Relaxed structures: Cmcm Pd3S(001) on P42/nmc ZrO2(100)

2 cells of Pd3S(001) on 2 of ZrO2(100), with [010] along [001]; the film is strained by −2.4% and −2.9% in the plane and +5.8% along its normal. The learned potential PET-MAD placed the film on the substrate, for up to three pairs of terminations. DFT then relaxed up to 6 Å on each side of the interface, with the rest of the substrate held and the rest of the film rigid, and the same atoms of each slab alone.

The interface (44 O, 24 Pd, 8 S and 22 Zr atoms), relaxed in r2SCAN+rVV10:
98
Lattice="0 5.2012 0 -7.1917 0 0 0 0 44.8" pbc="T T F"
O -5.395 0.977 6.58
O -1.799 0.977 6.58
O -5.395 3.428 6.635
O -1.799 3.428 6.635
Zr -3.596 2.107 6.919
Zr 0 2.107 6.919
Zr -5.393 4.759 8.185
Zr -1.797 4.759 8.185
O -7.19 0.749 8.439
O -3.594 0.749 8.439
O -3.597 3.389 8.472
O -0.001 3.389 8.472
O -5.396 4.185 10.249
O -1.8 4.185 10.249
O -5.393 1.598 10.403
O -1.797 1.598 10.403
Zr -7.189 2.546 10.406
Zr -3.593 2.546 10.406
Zr -5.394 0 12.091
Zr -1.798 0 12.091
O -3.596 1.041 12.091
O 0 1.041 12.091
O -3.596 3.642 12.091
O 0 3.642 12.091
O -5.394 1.559 13.889
O -1.798 1.559 13.889
Zr -3.596 2.601 13.889
Zr 0 2.601 13.889
O -5.394 4.16 13.889
O -1.798 4.16 13.889
Zr -5.394 0 15.686
Zr -1.798 0 15.686
O -3.596 1.041 15.686
O 0 1.041 15.686
O -3.596 3.642 15.686
O 0 3.642 15.686
O -5.394 1.559 17.484
O -1.798 1.559 17.484
Zr -3.596 2.601 17.484
Zr 0 2.601 17.484
O -5.394 4.16 17.484
O -1.798 4.16 17.484
Zr -5.394 0 19.282
Zr -1.798 0 19.282
O -3.596 1.041 19.282
O 0 1.041 19.282
O -3.596 3.642 19.282
O 0 3.642 19.282
O -5.394 1.584 21.007
O -1.798 1.565 21.049
Zr -3.587 2.56 21.015
Zr -0.009 2.561 21.015
O -5.394 4.173 21.102
O -1.798 4.172 21.086
O -7.146 0.94 22.901
O -3.641 0.94 22.901
O -3.573 3.558 22.874
O -0.023 3.558 22.874
Zr -5.394 4.987 23.014
Zr -1.798 4.984 23.07
Zr -3.596 2.357 24.512
Zr 0 2.357 24.512
O -1.798 1.259 24.573
O -5.394 3.739 24.681
O -1.798 3.768 24.723
O -5.394 1.24 24.763
Pd -5.395 5.159 26.449
Pd -1.799 2.78 26.661
Pd -6.757 1.849 28.021
Pd -4.034 1.849 28.019
S -5.395 3.713 28.11
S -1.8 1.123 28.197
Pd -3.194 4.48 28.317
Pd -0.404 4.481 28.318
Pd -5.395 0.106 29.803
Pd -1.799 2.679 29.852
Pd -3.197 0.904 31.459
Pd -0.4 0.904 31.457
S -5.395 1.673 31.462
Pd -6.785 3.51 31.459
Pd -4.005 3.51 31.457
S -1.799 4.274 31.495
Pd -5.394 0.061 33.113
Pd -1.798 2.661 33.113
S -1.795 1.087 34.767
Pd -6.768 1.851 34.781
Pd -4.017 1.85 34.773
S -5.391 3.687 34.767
Pd -3.172 4.452 34.781
Pd -0.421 4.451 34.773
Pd -5.393 0.044 36.444
Pd -1.797 2.645 36.444
Pd -3.175 0.8 37.979
Pd -0.416 0.799 37.982
Pd -6.77 3.401 37.979
Pd -4.012 3.4 37.982
S -5.394 1.566 38.193
S -1.798 4.166 38.193

The strained slab of Cmcm Pd3S(001) alone (24 Pd and 8 S atoms), relaxed in r2SCAN+rVV10:
32
Lattice="0 5.2012 0 -7.1917 0 0 0 0 25.6" pbc="T T F"
Pd -5.404 0.131 7.052
Pd -1.798 2.732 7.052
S -1.804 1.109 8.552
Pd -6.791 1.906 8.615
Pd -4.008 1.905 8.606
S -5.399 3.709 8.553
Pd -3.195 4.506 8.605
Pd -0.412 4.506 8.615
Pd -5.397 0.079 10.235
Pd -1.806 2.68 10.234
Pd -3.196 0.89 11.874
Pd -0.411 0.891 11.87
S -5.4 1.653 11.89
Pd -6.792 3.491 11.871
Pd -4.007 3.49 11.874
S -1.804 4.253 11.889
Pd -5.399 0.041 13.525
Pd -1.803 2.641 13.525
S -1.799 1.066 15.178
Pd -6.772 1.831 15.192
Pd -4.022 1.83 15.184
S -5.395 3.667 15.178
Pd -3.177 4.431 15.192
Pd -0.426 4.431 15.184
Pd -5.398 0.024 16.855
Pd -1.802 2.624 16.855
Pd -3.179 0.78 18.391
Pd -0.42 0.779 18.393
Pd -6.775 3.381 18.391
Pd -4.016 3.38 18.393
S -5.399 1.546 18.604
S -1.803 4.146 18.604

The interface (44 O, 24 Pd, 8 S and 22 Zr atoms), relaxed in r2SCAN+rVV10:
98
Lattice="0 5.2012 0 -7.1917 0 0 0 0 46.08" pbc="T T F"
O -5.395 0.977 6.964
O -1.799 0.977 6.964
O -5.395 3.428 7.019
O -1.799 3.428 7.019
Zr -3.596 2.107 7.303
Zr 0 2.107 7.303
Zr -5.393 4.759 8.568
Zr -1.797 4.759 8.568
O -7.19 0.749 8.822
O -3.594 0.749 8.822
O -3.597 3.389 8.856
O -0.001 3.389 8.856
O -5.396 4.185 10.632
O -1.8 4.185 10.632
O -5.393 1.598 10.787
O -1.797 1.598 10.787
Zr -7.189 2.546 10.79
Zr -3.593 2.546 10.79
Zr -5.394 0 12.474
Zr -1.798 0 12.474
O -3.596 1.041 12.474
O 0 1.041 12.474
O -3.596 3.642 12.474
O 0 3.642 12.474
O -5.394 1.559 14.272
O -1.798 1.559 14.272
Zr -3.596 2.601 14.272
Zr 0 2.601 14.272
O -5.394 4.16 14.272
O -1.798 4.16 14.272
Zr -5.394 0 16.07
Zr -1.798 0 16.07
O -3.596 1.041 16.07
O 0 1.041 16.07
O -3.596 3.642 16.07
O 0 3.642 16.07
O -5.394 1.559 17.868
O -1.798 1.559 17.868
Zr -3.596 2.601 17.868
Zr 0 2.601 17.868
O -5.394 4.16 17.868
O -1.798 4.16 17.868
Zr -5.394 0 19.666
Zr -1.798 0 19.666
O -3.596 1.041 19.666
O 0 1.041 19.666
O -3.596 3.642 19.666
O 0 3.642 19.666
O -5.393 1.586 21.397
O -1.798 1.585 21.399
Zr -3.595 2.56 21.387
Zr 0.001 2.56 21.391
O -5.393 4.181 21.486
O -1.801 4.18 21.485
O -7.19 0.897 23.259
O -3.597 0.913 23.285
O -3.595 3.528 23.264
O -0.002 3.537 23.271
Zr -5.39 4.959 23.459
Zr -1.802 4.961 23.458
Zr -7.189 2.293 24.857
Zr -3.596 2.317 24.876
O -1.792 1.216 25.047
O -5.399 1.213 25.051
O -5.364 3.717 25.111
O -1.832 3.72 25.112
Pd -1.435 4.492 27.341
Pd -5.782 4.489 27.351
S -0.014 2.611 27.54
S -3.609 0.067 27.666
Pd -4.974 1.893 27.895
Pd -2.251 1.898 27.883
Pd -0.021 0.894 29.21
Pd -3.609 3.745 29.323
Pd -5.829 2.779 30.821
Pd -1.397 2.779 30.827
S -3.613 2.05 30.93
S -0.017 4.612 30.896
Pd -5.019 0.199 30.991
Pd -2.207 0.2 30.994
Pd -0.017 1.023 32.566
Pd -3.612 3.624 32.566
S -3.609 0.004 34.221
Pd -4.989 1.837 34.226
Pd -2.235 1.839 34.222
S -0.013 2.605 34.221
Pd -5.831 4.44 34.222
Pd -1.393 4.438 34.226
Pd -0.018 1.027 35.883
Pd -3.614 3.628 35.883
Pd -4.99 0.24 37.515
Pd -2.236 0.238 37.517
Pd -5.832 2.839 37.517
Pd -1.395 2.84 37.515
S -3.612 2.057 37.582
S -0.016 4.658 37.582
Pd -0.018 1.071 39.1
Pd -3.614 3.672 39.1

The strained slab of Cmcm Pd3S(001) alone (24 Pd and 8 S atoms), relaxed in r2SCAN+rVV10:
32
Lattice="0 5.2012 0 -7.1917 0 0 0 0 25.6" pbc="T T F"
S -0.022 2.411 6.932
S -3.619 5.012 6.932
Pd -5.003 1.624 7.332
Pd -2.234 1.622 7.342
Pd -5.831 4.225 7.331
Pd -1.408 4.222 7.342
Pd -0.019 0.929 8.773
Pd -3.622 3.53 8.773
Pd -5.004 0.149 10.367
Pd -2.233 0.149 10.362
Pd -1.409 2.75 10.363
Pd -5.829 2.75 10.367
S -3.619 1.996 10.467
S -0.023 4.597 10.467
Pd -0.022 1.012 12.076
Pd -3.618 3.612 12.076
Pd -4.994 1.826 13.737
Pd -2.241 1.828 13.732
S -0.019 2.594 13.731
Pd -5.837 4.428 13.732
Pd -1.399 4.427 13.737
S -3.615 5.194 13.731
Pd -0.024 1.016 15.393
Pd -3.62 3.616 15.393
Pd -4.996 0.228 17.025
Pd -2.241 0.227 17.028
Pd -5.837 2.828 17.028
Pd -1.4 2.829 17.025
S -3.618 2.046 17.092
S -0.022 4.646 17.092
Pd -0.024 1.06 18.61
Pd -3.62 3.66 18.61
